Relaxed surfaces of Hf6InN (R-3)

Miller indices refer to the conventional cell with roughly a = 8.5 Å, c = 7.6 Å. A slab's termination, or an adsorbate's site, needn't be the most stable one. Unless it was free, the lattice is the bulk crystal's, which may come from another functional.

A (0001) slab (60 Hf, 10 In and 10 N atoms), relaxed in r2SCAN:
80
Lattice="8.4679 0 0 0 14.6668 0 0 0 27.6533" pbc="T T F"
N 0.021 0.003 8.079
In 8.464 4.889 8.625
In 4.247 12.224 8.566
Hf 0.656 1.807 8.732
Hf 1.241 13.189 8.705
Hf 6.608 14.326 8.724
Hf 3.761 0.789 8.8
Hf 3.037 3.798 8.786
Hf 5.317 5.97 8.839
Hf 2.491 7.069 8.83
Hf 7.943 8.004 8.826
Hf 4.876 8.947 8.816
Hf 1.723 10.121 8.768
Hf 7.196 11 8.833
Hf 5.982 2.955 8.862
N 4.24 2.474 10.084
N 8.462 9.75 10.075
Hf 2.43 1.983 11.25
Hf 3.76 10.414 11.244
Hf 0.498 11.581 11.234
Hf 5.563 1.114 11.252
Hf 8.009 3.063 11.314
Hf 4.716 4.267 11.292
Hf 1.795 5.399 11.281
Hf 7.113 6.181 11.302
Hf 1.315 8.446 11.272
Hf 6.644 9.281 11.278
Hf 6.055 12.718 11.287
Hf 2.914 13.557 11.255
In 0.01 14.661 11.317
In 4.225 7.34 11.375
N 0 4.886 12.526
N 4.233 12.223 12.485
Hf 2.438 11.732 13.74
Hf 4.701 14.017 13.748
In 4.234 2.444 13.827
Hf 1.334 3.59 13.777
Hf 6.683 4.399 13.8
Hf 0.476 6.684 13.793
In 0 9.778 13.827
Hf 5.54 10.909 13.765
Hf 1.785 0.49 13.854
Hf 7.133 1.298 13.876
Hf 3.767 5.539 13.906
Hf 6.029 7.823 13.913
Hf 2.928 8.647 13.889
Hf 7.992 12.872 13.86
N 0 0.003 15.128
N 4.235 7.333 15.168
Hf 0.459 1.826 16.339
In 8.458 4.894 16.336
In 4.243 12.216 16.278
Hf 3.752 0.622 16.361
Hf 6.038 2.906 16.403
Hf 2.905 3.775 16.402
Hf 5.554 5.999 16.398
Hf 2.413 6.837 16.367
Hf 7.97 7.975 16.419
Hf 4.708 9.142 16.409
Hf 1.823 10.275 16.375
Hf 7.153 11.11 16.382
Hf 1.355 13.375 16.352
Hf 6.673 14.157 16.372
N 4.228 2.415 17.57
N 0.005 9.805 17.578
Hf 2.486 1.934 18.792
Hf 1.271 8.555 18.82
Hf 3.591 10.608 18.837
Hf 0.525 11.552 18.827
Hf 5.976 12.487 18.824
Hf 3.151 13.586 18.814
Hf 5.431 1.09 18.867
Hf 7.812 3.082 18.921
Hf 4.707 4.1 18.853
Hf 1.86 5.23 18.929
Hf 7.227 6.366 18.948
Hf 6.745 9.435 18.885
In 0.004 0 19.028
In 4.221 7.331 19.088
N 8.447 4.886 19.574

A (0001) slab (30 Hf, 5 In and 5 N atoms), relaxed in r2SCAN with the first 16 atoms held:
40
Lattice="8.4679 0 0 4.2339 7.3334 0 0 0 26.4376" pbc="T T F"
N 4.234 2.444 11.346
Hf 3.795 0.624 12.561
Hf 6.03 2.975 12.561
Hf 2.877 3.735 12.561
In 8.468 4.889 12.611
Hf 8.907 1.821 12.66
Hf 5.591 6.043 12.66
Hf 10.906 6.803 12.66
N 0 0 13.876
Hf 1.796 0.53 15.092
Hf 7.111 1.29 15.092
In 4.234 2.444 15.142
Hf 3.795 5.513 15.092
Hf 9.825 3.599 15.191
Hf 6.672 4.359 15.191
Hf 8.907 6.71 15.191
In 4.234 2.444 7.439
Hf 1.741 0.295 7.603
Hf 7.342 1.361 7.603
Hf 9.713 3.579 7.594
Hf 6.711 4.466 7.594
Hf 3.618 5.678 7.603
Hf 8.98 6.622 7.594
N 8.468 4.889 8.834
Hf 7.977 3.082 10.034
Hf 10.278 5.367 10.034
Hf 7.148 6.218 10.034
In 0 0 10.132
Hf 5.571 1.141 10.074
Hf 2.436 1.938 10.074
Hf 4.694 4.255 10.074
N 8.468 4.889 16.353
Hf 7.987 3.181 17.631
Hf 10.187 5.326 17.631
Hf 7.23 6.16 17.631
Hf 5.465 0.999 17.702
Hf 2.366 2.101 17.702
Hf 4.871 4.233 17.702
In 0 0 17.867
N 4.234 2.444 18.378

A (3-2-12) slab (30 Hf, 5 In and 5 N atoms), relaxed in r2SCAN:
40
Lattice="7.0369 0 0 -1.5764 9.9762 0 0 0 24.2793" pbc="T T F"
N 6.191 4.986 7.5
In 5.419 9.923 7.634
Hf 5.601 2.846 7.7
Hf 2.696 8.482 7.714
Hf 2.667 1.444 7.818
Hf 1.214 4.306 7.83
Hf -0.266 7.092 7.813
Hf 4.118 5.594 7.873
Hf 4.842 0.71 9.744
Hf 0.588 9.187 9.825
Hf 0.551 2.072 9.921
Hf 3.318 3.538 9.93
Hf 6.178 4.843 9.912
In 1.926 6.387 9.894
Hf 4.679 7.871 9.878
N 2.707 1.383 9.962
Hf -0.234 7.151 12.029
Hf 2.694 1.232 12.134
In 5.461 2.789 12.14
Hf 1.19 4.346 12.146
Hf 4.123 5.615 12.081
N 4.672 7.777 12.14
Hf 2.542 8.402 12.25
Hf 5.222 9.938 12.198
Hf 0.566 2.039 14.349
N 1.178 4.194 14.318
Hf 4.743 0.734 14.367
Hf 3.333 3.505 14.358
Hf 4.665 7.682 14.402
In 0.382 9.167 14.385
Hf 6.079 4.868 14.536
Hf 1.72 6.366 14.455
Hf 2.67 1.272 16.449
Hf 5.227 9.96 16.406
Hf 1.217 4.133 16.461
Hf 2.574 8.461 16.467
Hf 5.32 2.731 16.579
In 3.926 5.631 16.645
Hf -0.388 7.072 16.566
N 4.73 0.592 16.779

A (21-31) slab (48 Hf, 8 In and 8 N atoms), relaxed in r2SCAN:
64
Lattice="5.5051 0 0 0.5401 21.9278 0 0 0 25.4146" pbc="T T F"
N 3.666 3.193 7.996
Hf 2.773 1.517 8.589
In 0.554 21.901 8.647
Hf 2.735 4.82 8.736
In 3.071 11.052 8.735
Hf 0.193 6.517 8.794
Hf 3.233 17.303 8.828
Hf 0.493 18.751 8.823
Hf 5.508 3.254 8.865
Hf 2.971 7.988 8.87
Hf 0.409 12.584 8.933
Hf 3.246 20.275 8.938
Hf 2.979 14.239 9.033
Hf 5.703 15.532 8.99
Hf 0.244 9.501 9.05
N 2.275 18.757 10.14
N 4.751 7.915 10.168
Hf 1.024 1.618 11.185
Hf 3.7 0.134 11.253
Hf 3.743 6.28 11.283
Hf 1.234 17.198 11.302
In 1.007 4.789 11.363
Hf 4.044 12.596 11.351
Hf 1.306 20.33 11.361
Hf 3.796 3.217 11.451
Hf 1.035 7.909 11.499
Hf 3.781 9.383 11.511
Hf 1.214 11.104 11.451
In 4.001 15.715 11.523
Hf 4.055 18.848 11.468
Hf 1.256 14.168 11.56
N 2.756 1.619 12.599
N 5.771 12.615 12.816
Hf 1.767 0.066 13.854
Hf 4.747 4.851 13.903
Hf 1.987 6.325 13.916
Hf 5.013 17.314 13.947
In 5.067 20.446 13.892
Hf 1.808 3.13 13.964
Hf 4.732 11.017 13.964
Hf 4.483 1.638 14.064
Hf 4.785 7.954 14.132
In 2.016 9.444 14.052
Hf 2.257 15.831 14.054
Hf 2.329 18.964 14.112
Hf 1.999 12.616 14.229
Hf 4.828 14.1 14.161
N 3.777 6.318 15.246
N 1.287 17.405 15.274
Hf 2.779 4.733 16.364
Hf 3.364 20.63 16.425
Hf 0.583 21.923 16.382
Hf 2.614 1.65 16.481
Hf 5.557 6.246 16.544
Hf 3.02 10.98 16.55
Hf 5.822 15.886 16.477
Hf 2.829 7.717 16.621
Hf 3.069 17.411 16.591
Hf 5.835 18.859 16.587
In 5.456 3.182 16.68
Hf 0.287 9.414 16.678
Hf 5.755 12.717 16.825
In 3.009 14.261 16.768
N 4.862 11.041 17.418

A (10-11) slab (36 Hf, 6 In and 6 N atoms), relaxed in r2SCAN:
48
Lattice="5.5051 0 0 2.0151 10.8242 0 0 0 30.8236" pbc="T T F"
In 7.337 10.769 7.671
Hf 4.591 9.493 8.345
Hf 3.577 4.109 8.447
Hf 0.907 2.648 9.045
Hf 1.95 8.055 8.985
Hf 3.602 1.345 9.664
Hf 4.575 6.739 9.782
N 3.699 8.755 10.129
N 2.711 3.341 10.163
Hf 1.748 5.321 10.541
Hf 2.785 10.758 10.569
Hf 4.521 3.998 11.306
Hf 5.505 9.412 11.277
Hf 1.737 2.526 11.961
Hf 2.729 7.934 11.956
In 4.488 1.211 12.768
In 5.499 6.625 12.774
Hf 2.785 5.339 13.605
Hf 3.805 10.764 13.611
Hf 5.521 3.784 14.209
Hf 6.537 9.206 14.188
Hf 2.753 2.58 14.973
Hf 3.751 7.992 14.97
N 1.745 4.525 15.412
N 2.753 9.937 15.412
Hf 5.244 1.057 15.854
Hf 6.242 6.47 15.851
Hf 3.474 5.266 16.614
Hf 4.473 10.668 16.635
Hf 0.705 3.71 17.218
Hf 1.7 9.109 17.213
In 3.496 2.425 18.05
In 4.507 7.838 18.056
Hf 0.761 1.116 18.868
Hf 1.753 6.523 18.862
Hf 4.474 5.051 19.517
Hf 5.505 10.461 19.546
Hf 1.742 3.728 20.283
Hf 2.72 9.116 20.254
N 5.296 0.294 20.694
N 6.284 5.709 20.661
Hf 4.42 2.31 21.042
Hf 5.393 7.704 21.159
Hf 1.54 0.994 21.839
Hf 2.583 6.401 21.778
Hf 5.418 4.941 22.376
Hf 6.419 10.38 22.478
In 3.673 9.104 23.153
